Relaxed point defects in CdSnRb2Te4 (I-42m)

Each is one defect in a periodic cell, named by the atoms that it adds and removes. Nearby atoms may have rearranged, and its site needn't be the most stable one. Unless it was free, the lattice is the bulk crystal's, which may come from another functional.

Sn in place of one Te atom (Cd6Rb12Sn7Te23, charge -2), loosely relaxed in r2SCAN+rVV10:
48
Lattice="-8.8081 8.8081 0 8.8081 8.8081 0 4.4041 4.4041 -11.094" pbc="T T T"
Cd 4.399 4.547 -11.053
Sn -0.006 8.806 -11.068
Cd 4.374 13.181 -11.066
Rb 8.909 13.199 -11.061
Sn 0.031 17.62 -11.089
Rb 4.382 17.749 -11.074
Te 7.267 10.34 -9.353
Te -1.52 10.536 -9.401
Sn -2.607 14.727 -9.399
Te 1.592 16.113 -9.321
Te 1.515 7.302 -9.196
Te 5.945 14.757 -9.242
Te 2.92 11.676 -9.066
Te 11.669 11.711 -9.025
Sn -4.233 13.363 -7.477
Rb 4.436 8.72 -7.38
Cd -0.106 8.895 -7.428
Rb 8.788 13.229 -7.379
Sn 4.465 13.264 -7.363
Cd -0.104 17.508 -7.447
Rb 4.455 17.666 -7.41
Rb 0.033 13.226 -7.334
Te 2.862 5.891 -5.579
Te 10.282 10.287 -5.618
Te 5.917 11.691 -5.566
Te 2.909 14.75 -5.577
Te 1.525 10.338 -5.516
Te -2.929 11.704 -5.55
Te -1.541 7.306 -5.448
Te -1.557 16.042 -5.431
Cd 4.291 4.317 -3.684
Rb 0.042 4.376 -3.715
Sn 0.025 8.814 -3.7
Rb 4.328 8.754 -3.7
Rb -4.438 8.855 -3.703
Cd 4.31 13.125 -3.65
Rb -0.031 13.179 -3.695
Sn 0.017 17.61 -3.729
Te 7.209 10.336 -2.063
Te 1.529 16.063 -1.993
Te -2.876 5.873 -1.867
Te 5.886 5.913 -1.852
Te 1.496 7.27 -1.88
Te -1.489 10.332 -1.904
Te 2.814 11.606 -1.719
Te -5.969 11.626 -1.64
Rb -4.226 8.753 -0.076
Rb -0.094 4.362 -0.002

Sn in place of one Te atom (Cd6Rb12Sn7Te23, charge -1, atomic moments summing to 0.5 μB), relaxed in r2SCAN+rVV10:
48
Lattice="-8.8081 8.8081 0 8.8081 8.8081 0 4.4041 4.4041 -11.094" pbc="T T T"
Cd 4.457 4.479 -11.065
Sn 0.033 8.846 -11.068
Rb 8.919 13.175 -11.076
Rb 4.368 17.74 -11.071
Cd 4.379 13.186 -11.047
Te 7.287 10.353 -9.36
Sn -2.704 14.905 -9.419
Te 1.532 7.311 -9.29
Te -1.5 10.351 -9.293
Te 1.543 16.101 -9.348
Te 5.943 14.746 -9.207
Te 2.893 11.693 -9.07
Te 11.699 11.704 -9.049
Sn 4.559 4.564 -7.485
Cd 8.71 8.717 -7.442
Cd -0.047 8.771 -7.367
Rb 4.425 8.775 -7.372
Rb -0.018 13.245 -7.37
Rb 8.805 13.215 -7.387
Sn 4.451 13.252 -7.361
Rb 4.408 17.618 -7.394
Te 2.876 5.899 -5.608
Te 10.288 10.286 -5.603
Te -2.909 11.685 -5.614
Te 5.92 11.695 -5.572
Te 2.892 14.73 -5.582
Te 1.514 10.315 -5.499
Te -1.531 7.278 -5.384
Te -1.554 16.056 -5.435
Rb 0.064 4.36 -3.714
Sn 0.021 8.821 -3.67
Rb 4.351 8.769 -3.695
Rb -4.442 8.878 -3.715
Cd -4.49 13.12 -3.73
Cd 4.312 13.125 -3.674
Rb -0.04 13.163 -3.7
Sn 0.01 17.621 -3.726
Te 7.24 10.332 -2.02
Te 1.526 16.052 -2.013
Te -2.903 5.897 -1.86
Te 1.512 7.302 -1.877
Te -1.501 10.319 -1.886
Te -2.916 14.696 -1.871
Te -5.959 11.652 -1.67
Te 2.86 11.68 -1.643
Rb -0.072 4.462 -0.039
Rb -4.338 8.738 -0.04
Sn -4.385 13.229 -0.013

Sn in place of one Rb atom (Cd6Rb11Sn7Te24, charge +1), relaxed in r2SCAN+rVV10:
48
Lattice="-8.8081 8.8081 0 8.8081 8.8081 0 4.4041 4.4041 -11.094" pbc="T T T"
Sn 8.734 8.844 -11.079
Rb 8.724 13.15 -11.084
Te 1.609 7.27 -9.409
Te -1.479 10.316 -9.361
Te 7.149 10.306 -9.355
Te 5.803 5.936 -9.341
Te 1.431 16.143 -9.307
Te 5.884 14.732 -9.246
Te 11.599 11.635 -9.077
Te 2.865 11.703 -9.099
Sn 4.294 4.464 -7.404
Cd -0.002 8.861 -7.395
Rb 4.405 8.852 -7.422
Cd 8.687 8.853 -7.4
Rb 8.729 13.248 -7.412
Rb -0.021 13.309 -7.395
Sn 4.405 13.255 -7.393
Rb 4.444 17.584 -7.409
Te -2.938 11.791 -5.67
Te 2.831 5.994 -5.635
Te 10.342 10.368 -5.562
Te 5.919 11.722 -5.626
Te 2.906 14.754 -5.584
Te -1.474 7.33 -5.473
Te 1.53 10.384 -5.545
Te 7.268 7.359 -5.344
Rb -0.009 4.421 -3.698
Cd 4.262 4.402 -3.714
Rb -4.358 8.831 -3.713
Sn 0.064 8.845 -3.715
Rb 4.348 8.866 -3.705
Rb -0.006 13.211 -3.707
Cd 4.425 13.223 -3.681
Sn 0.127 17.663 -3.72
Te -1.497 10.328 -1.96
Te 1.492 7.272 -1.934
Te 1.569 16.075 -1.942
Te -2.751 5.871 -1.768
Te 5.844 5.885 -1.833
Te 7.322 10.283 -1.84
Te 2.757 2.865 -1.676
Te 2.896 11.707 -1.73
Sn -0.17 3.496 -0.011
Sn -4.353 4.427 -0.043
Cd -0.06 8.713 -0.009
Rb -4.318 8.789 -0.031
Rb -0.049 13.171 -0.007
Cd -0.074 17.292 -0.001

Sn in place of one Cd atom (Cd5Rb12Sn7Te24, charge +2), relaxed in r2SCAN+rVV10:
48
Lattice="-8.8081 8.8081 0 8.8081 8.8081 0 4.4041 4.4041 -11.094" pbc="T T T"
Sn 13.184 13.187 -11.087
Rb 4.37 17.497 -11.091
Sn 0.026 17.636 -11.046
Te 1.534 7.292 -9.394
Te -1.519 10.335 -9.402
Te 5.912 5.913 -9.347
Te 7.308 10.316 -9.26
Te 1.506 16.112 -9.252
Te 11.731 11.733 -9.178
Te 5.916 14.712 -9.219
Te 2.896 11.701 -9.096
Cd -0.047 8.758 -7.443
Rb 4.383 8.811 -7.401
Cd 8.751 8.753 -7.351
Rb 0.005 13.194 -7.399
Sn 4.436 13.239 -7.38
Rb 8.772 13.274 -7.399
Rb 4.466 17.582 -7.402
Sn -4.349 13.263 -7.326
Te 2.897 5.931 -5.622
Te 1.504 10.307 -5.58
Te -2.879 11.702 -5.614
Te 5.938 11.686 -5.615
Te 2.88 14.751 -5.626
Te -1.522 7.288 -5.455
Te 1.537 19.141 -5.493
Te -1.554 16.056 -5.352
Sn 0.029 17.625 -3.754
Rb 0.015 4.413 -3.704
Cd 4.365 4.368 -3.661
Rb -4.389 8.828 -3.701
Sn 0.022 8.83 -3.742
Rb 4.352 8.84 -3.703
Rb 0.026 13.157 -3.7
Cd 4.343 13.159 -3.731
Te 1.514 7.305 -1.968
Te -1.503 10.323 -1.969
Te -2.894 5.908 -1.89
Te 7.326 10.298 -1.833
Te -2.886 14.722 -1.785
Te 1.493 16.12 -1.816
Te 2.874 2.875 -1.668
Te 2.874 11.686 -1.742
Sn -4.373 4.427 -0.058
Rb -0.017 4.579 -0.01
Rb -4.225 8.792 -0.007
Cd -0.036 8.771 -0.013
Rb 4.281 8.772 -0.002

One Rb vacancy (Cd16Rb31Sn16Te64, charge -1), relaxed in r2SCAN+rVV10:
127
Lattice="-17.6163 0 0 0 -17.6163 0 -8.8081 -8.8081 14.7919" pbc="T T T"
Cd -0.013 -17.613 0.005
Rb -8.805 -13.22 -0.001
Cd -8.814 -8.807 0.006
Cd -0.007 -8.832 0.002
Rb -8.806 -4.412 0.005
Rb -13.198 -0.006 0.002
Cd -8.812 -0.006 0.003
Te -2.894 -14.755 1.743
Te -14.707 -11.663 1.737
Te -11.686 -14.715 1.778
Te -5.921 -11.703 1.767
Te -11.686 -5.912 1.777
Te -2.898 -5.913 1.781
Te -14.715 -2.893 1.768
Te -5.927 -2.89 1.774
Te -16.065 -16.144 1.897
Te -7.29 -16.109 1.93
Te -10.318 -10.318 1.938
Te -1.559 -10.288 1.902
Te -16.109 -7.28 1.931
Te -7.296 -7.282 1.934
Te -10.315 -1.526 1.938
Te -1.51 -1.542 1.94
Rb -17.607 -13.21 3.337
Sn -17.569 -17.634 3.674
Rb -13.199 -17.625 3.706
Sn -8.799 -17.622 3.708
Rb -4.39 -17.618 3.694
Cd -4.402 -13.263 3.665
Cd -13.217 -13.163 3.671
Rb -8.805 -13.201 3.703
Sn -17.66 -8.798 3.673
Rb -13.216 -8.816 3.694
Sn -8.807 -8.799 3.711
Rb -4.41 -8.814 3.703
Rb -17.619 -4.396 3.711
Cd -13.212 -4.403 3.709
Rb -8.812 -4.391 3.74
Cd -4.419 -4.41 3.711
Te -19.098 -16.091 5.416
Te -16.132 -10.333 5.422
Te -16.086 -19.142 5.485
Te -7.289 -19.135 5.486
Te -10.318 -16.111 5.48
Te -7.294 -10.306 5.491
Te -19.145 -7.28 5.478
Te -10.322 -7.284 5.485
Te -20.513 -20.504 5.633
Te -11.683 -20.524 5.65
Te -14.719 -14.723 5.582
Te -5.923 -14.738 5.629
Te -20.511 -11.699 5.58
Te -11.682 -11.685 5.631
Te -14.725 -5.924 5.633
Te -5.935 -5.909 5.65
Rb -17.614 -13.217 7.283
Sn -22.027 -22.01 7.419
Cd -17.628 -17.606 7.375
Rb -13.214 -17.617 7.396
Cd -8.818 -17.634 7.421
Rb -4.402 -17.606 7.392
Sn -13.214 -13.222 7.37
Rb -8.803 -13.224 7.398
Sn -4.397 -13.197 7.369
Cd -17.617 -8.824 7.374
Rb -13.22 -8.804 7.394
Cd -8.81 -8.794 7.426
Rb -4.409 -8.795 7.398
Rb -17.614 -4.414 7.394
Sn -13.208 -4.421 7.419
Rb -8.806 -22.027 7.498
Te -20.493 -14.71 9.144
Te -14.734 -11.706 9.144
Te -14.728 -20.493 9.162
Te -5.909 -20.504 9.21
Te -11.706 -14.73 9.162
Te -5.909 -11.69 9.157
Te -20.503 -5.929 9.168
Te -11.708 -5.92 9.212
Te -19.129 -19.122 9.316
Te -16.091 -16.102 9.304
Te -7.272 -16.094 9.308
Te -19.139 -10.326 9.309
Te -10.349 -10.335 9.31
Te -16.104 -7.3 9.308
Te -10.299 -19.137 9.369
Te -7.323 -7.284 9.373
Cd -22.029 -22.065 11.126
Rb -17.615 -22.011 11.093
Cd -13.211 -21.976 11.125
Rb -22.008 -17.622 11.093
Sn -17.604 -17.611 11.084
Rb -13.203 -17.633 11.093
Sn -8.76 -17.604 11.115
Cd -22.016 -13.214 11.081
Rb -17.621 -13.204 11.06
Cd -13.226 -13.213 11.083
Rb -8.81 -13.205 11.083
Rb -22.024 -8.812 11.089
Sn -17.621 -8.813 11.081
Rb -13.214 -8.819 11.095
Sn -8.862 -8.819 11.116
Rb -8.814 -22.013 11.457
Te -19.127 -24.915 12.859
Te -10.363 -24.946 12.897
Te -24.869 -19.091 12.895
Te -16.103 -19.125 12.867
Te -19.126 -16.095 12.854
Te -10.314 -16.087 12.856
Te -24.919 -10.332 12.856
Te -16.103 -10.325 12.856
Te -23.518 -23.566 13.049
Te -14.737 -23.529 13.019
Te -20.493 -20.505 13.015
Te -11.71 -20.472 13.045
Te -23.527 -14.725 13.009
Te -14.734 -14.731 13.014
Te -20.499 -11.694 13.011
Te -11.707 -11.702 13.012
Sn -22.026 -22.018 14.787
Sn -13.191 -22.023 14.787
Rb -22.004 -17.604 14.787
Rb -13.23 -17.602 14.79
Sn -22.011 -13.215 14.784
Sn -13.218 -13.214 14.789
Rb -8.807 -13.223 14.786
Rb -13.23 -8.812 14.79

Cd in place of one Sn atom (Cd17Rb32Sn15Te64, charge -2), relaxed in r2SCAN+rVV10:
128
Lattice="-17.6163 0 0 0 -17.6163 0 -8.8081 -8.8081 14.7919" pbc="T T T"
Rb -13.27 -17.572 0.011
Cd -8.812 -17.617 0.004
Rb -17.577 -13.278 0.011
Sn -4.39 -13.226 0.019
Cd -0.003 -8.809 0.004
Sn -13.22 -4.395 0.017
Rb -0.039 -4.346 0.012
Rb -4.339 -0.034 0.013
Cd -17.615 -17.612 0.152
Te -11.673 -14.713 1.759
Te -2.88 -14.735 1.786
Te -14.713 -11.672 1.753
Te -5.919 -11.699 1.777
Te -11.697 -5.92 1.781
Te -2.895 -5.936 1.755
Te -14.733 -2.88 1.775
Te -5.936 -2.895 1.753
Te -7.275 -16.113 1.923
Te -16.032 -16.036 1.863
Te -10.32 -10.32 1.921
Te -1.503 -10.337 1.928
Te -16.113 -7.276 1.924
Te -7.294 -7.295 1.915
Te -1.574 -1.577 1.862
Te -10.335 -1.504 1.928
Cd -17.61 -17.613 3.69
Rb -13.315 -17.619 3.69
Sn -8.802 -17.616 3.698
Rb -4.3 -17.624 3.692
Rb -17.611 -13.308 3.693
Cd -13.231 -13.227 3.678
Rb -8.806 -13.212 3.694
Cd -4.389 -13.232 3.709
Sn -17.613 -8.806 3.698
Rb -13.216 -8.816 3.693
Sn -8.804 -8.807 3.695
Rb -4.4 -8.814 3.694
Cd -13.233 -4.383 3.706
Rb -8.806 -4.395 3.694
Cd -4.387 -4.385 3.676
Rb -17.614 -4.292 3.69
Te -16.034 -19.192 5.521
Te -7.273 -19.122 5.469
Te -10.337 -16.108 5.463
Te -19.192 -16.034 5.517
Te -16.11 -10.338 5.468
Te -7.293 -10.321 5.472
Te -19.124 -7.273 5.463
Te -10.323 -7.292 5.465
Te -20.496 -20.495 5.603
Te -11.673 -20.517 5.627
Te -14.73 -14.729 5.606
Te -5.941 -14.714 5.632
Te -20.519 -11.673 5.629
Te -11.695 -11.694 5.611
Te -14.713 -5.939 5.628
Te -5.915 -5.916 5.605
Cd -17.619 -17.618 7.229
Rb -17.576 -21.962 7.375
Sn -13.214 -22.014 7.399
Rb -21.952 -17.571 7.376
Rb -13.27 -17.65 7.376
Cd -8.809 -17.615 7.386
Rb -17.655 -13.28 7.376
Sn -22.011 -13.218 7.402
Sn -13.217 -13.221 7.373
Rb -8.816 -13.214 7.397
Cd -17.619 -8.804 7.385
Rb -13.207 -8.811 7.396
Cd -8.81 -8.804 7.408
Rb -4.41 -8.797 7.396
Rb -8.801 -4.415 7.395
Sn -4.388 -4.392 7.367
Te -5.911 -20.49 9.134
Te -11.693 -14.737 9.141
Te -14.737 -11.695 9.135
Te -20.491 -5.915 9.138
Te -14.705 -20.526 9.222
Te -20.526 -14.704 9.231
Te -5.929 -11.686 9.161
Te -11.688 -5.927 9.165
Te -19.132 -19.134 9.305
Te -10.319 -19.125 9.32
Te -16.1 -16.102 9.305
Te -7.29 -16.101 9.317
Te -19.124 -10.319 9.319
Te -10.316 -10.317 9.337
Te -16.101 -7.289 9.317
Te -7.294 -7.292 9.335
Sn -17.615 -17.619 11.042
Cd -22.004 -22.002 11.066
Rb -17.625 -22.014 11.08
Cd -13.198 -22.036 11.113
Rb -8.812 -22.016 11.096
Rb -22.017 -17.632 11.08
Rb -13.216 -17.615 11.085
Sn -8.801 -17.614 11.094
Cd -22.041 -13.193 11.113
Rb -17.606 -13.211 11.086
Cd -13.231 -13.228 11.065
Rb -8.798 -13.205 11.096
Rb -22.022 -8.821 11.094
Sn -17.61 -8.806 11.094
Rb -13.209 -8.806 11.096
Sn -8.803 -8.804 11.134
Te -16.106 -19.13 12.844
Te -19.129 -16.104 12.838
Te -19.132 -24.908 12.863
Te -10.322 -24.902 12.867
Te -24.907 -19.132 12.868
Te -10.321 -16.099 12.863
Te -11.716 -11.717 12.95
Te -24.905 -10.321 12.872
Te -16.098 -10.322 12.869
Te -23.51 -23.511 12.953
Te -14.725 -23.545 13.042
Te -20.494 -20.494 13.015
Te -11.687 -20.506 13.043
Te -23.544 -14.727 13.041
Te -14.733 -14.734 13.013
Te -20.503 -11.688 13.042
Sn -22.021 -22.025 14.779
Rb -17.607 -22.02 14.786
Rb -22.013 -17.605 14.785
Cd -17.621 -17.617 14.768
Rb -13.217 -17.624 14.785
Rb -17.627 -13.223 14.784
Sn -13.202 -13.204 14.776
